Relaxed surfaces of Ca3AgSn3 (C2/m)

Miller indices refer to the conventional cell with roughly a = 11.4 Å, b = 4.8 Å, c = 15.4 Å, beta = 109.2°. A slab's termination, or an adsorbate's site, needn't be the most stable one. Unless it was free, the lattice is the bulk crystal's, which may come from another functional.

A (20-1) slab (4 Ag, 12 Ca and 12 Sn atoms), relaxed in r2SCAN:
28
Lattice="4.7573 0 0 2.3787 14.4956 0 0 0 24.1619" pbc="T T F"
Ca 2.379 8.931 7.626
Sn 4.757 6.754 7.735
Ca 2.379 13.395 7.709
Ca 4.757 3.492 7.981
Sn 2.379 1.165 8.224
Sn 4.757 11.174 8.177
Ag 2.379 5.718 8.783
Ag 4.757 8.904 9.868
Sn 4.757 13.406 10.077
Sn 2.379 3.284 10.27
Ca 2.379 11.18 10.636
Ca 4.757 1.079 10.808
Sn 2.379 7.873 10.828
Ca 4.757 5.485 10.976
Ca 4.757 8.786 13.185
Sn 2.379 6.398 13.334
Ca 4.757 13.191 13.354
Ca 2.379 3.09 13.526
Sn 2.379 10.987 13.892
Sn 4.757 0.865 14.085
Ag 4.757 5.367 14.294
Ag 2.379 8.552 15.379
Sn 2.379 13.105 15.938
Sn 4.757 3.096 15.985
Ca 4.757 10.779 16.18
Sn 4.757 7.517 16.427
Ca 2.379 0.876 16.453
Ca 2.379 5.34 16.536

A (001) slab (2 Ag, 6 Ca and 6 Sn atoms), relaxed in r2SCAN with the first 4 atoms held:
14
Lattice="4.7573 0 0 2.3787 5.6879 0 0 0 27.3073" pbc="T T F"
Sn 4.757 1.458 13.014
Ca 4.757 4.735 13.079
Ca 2.379 2.087 15.242
Sn 2.379 5.328 15.305
Ca 2.379 4.383 7.645
Sn 4.757 2.173 7.838
Ag 2.379 0.869 8.153
Sn 4.757 4.322 9.845
Ag 2.379 5.433 10.811
Ca 2.379 2.126 10.852
Sn 4.757 1.485 17.537
Ca 4.757 4.742 17.605
Ca 2.379 2.14 19.81
Sn 2.379 5.511 19.9

A (10-1) slab (4 Ag, 12 Ca and 12 Sn atoms), relaxed in r2SCAN:
28
Lattice="4.7573 0 0 0 15.7796 0 0 0 24.5558" pbc="T T F"
Sn 0 10.806 7.545
Ca 2.379 13.082 7.852
Ca 0 4.754 8.199
Ag 0 8.151 8.407
Sn 2.379 6.749 8.475
Sn 0 14.971 9.204
Ca 2.379 1.331 9.727
Ca 2.379 9.855 9.663
Sn 0 12.188 10.09
Sn 2.379 4.47 10.393
Ag 0 3.265 11.21
Ca 0 6.708 11.263
Ca 2.379 13.959 11.556
Sn 0 0.509 11.869
Sn 2.379 8.5 12.687
Ca 0 10.829 12.999
Ca 2.379 2.301 13.292
Ag 2.379 5.744 13.346
Sn 0 4.539 14.163
Sn 2.379 12.6 14.465
Ca 0 7.677 14.829
Ca 0 14.934 14.893
Sn 2.379 9.817 15.352
Ag 2.379 0.858 16.149
Sn 0 2.26 16.081
Ca 2.379 4.255 16.357
Ca 0 11.706 16.704
Sn 2.379 13.982 17.011

A (113) slab (8 Ag, 24 Ca and 24 Sn atoms), relaxed in r2SCAN:
56
Lattice="6.1652 0 0 0.7879 20.9528 0 0 0 25.7661" pbc="T T F"
Sn 1.547 4.155 7.245
Sn 3.147 10.292 7.656
Ca 2.858 7.096 7.818
Sn 4.946 16.464 7.937
Ca 4.651 13.269 7.962
Ca 6.487 19.294 8.324
Ag 6.014 2.373 8.356
Ca 6.193 9.584 8.56
Ag 6.01 6.078 8.666
Sn 1.565 12.455 8.747
Ca 1.86 15.799 8.775
Ca 2.846 1.149 8.93
Sn 3.958 4.248 8.942
Sn 3.41 18.708 8.981
Sn 5.977 0.751 10.522
Sn 1.333 7.306 10.672
Ca 1.037 3.985 10.81
Sn 3.211 13.504 10.937
Ca 2.858 10.218 10.974
Ca 4.726 16.453 11.213
Ag 4.835 19.847 11.164
Ag 4.15 3.003 11.49
Ca 4.348 6.389 11.504
Sn 5.831 9.361 11.836
Ca 6.232 12.665 11.795
Ca 1.877 18.871 11.985
Sn 2.225 1.066 12.111
Sn 1.603 15.607 12.109
Sn 5.621 4.099 13.657
Sn 4.998 18.639 13.656
Ca 5.346 0.835 13.781
Sn 1.392 10.344 13.931
Ca 0.991 7.041 13.972
Ca 2.875 13.316 14.262
Ag 3.073 16.703 14.276
Ca 2.497 3.253 14.553
Ag 3.176 20.811 14.602
Sn 4.013 6.201 14.829
Ca 4.365 9.488 14.792
Ca 6.187 15.72 14.956
Sn 5.89 12.399 15.094
Sn 1.246 18.954 15.244
Sn 3.813 0.997 16.786
Sn 3.265 15.457 16.824
Ca 4.377 18.556 16.837
Ca 5.363 3.907 16.991
Sn 5.658 7.251 17.02
Ag 1.213 13.627 17.1
Ca 1.03 10.122 17.207
Ca 0.736 0.412 17.442
Ag 1.21 17.333 17.41
Sn 2.278 3.242 17.829
Ca 2.572 6.436 17.804
Ca 4.365 12.609 17.949
Sn 4.077 9.413 18.11
Sn 5.676 15.551 18.521
